Relaxed crystal structures

MnOs (P-6m2), relaxed in r2SCAN:
{"group": "P-6m2", "cell": {"a": 2.73, "c": 4.243}, "sites": [["Mn", "1a", 0, 0, 0], ["Os", "1d", "1/3", "2/3", 0.5]]}
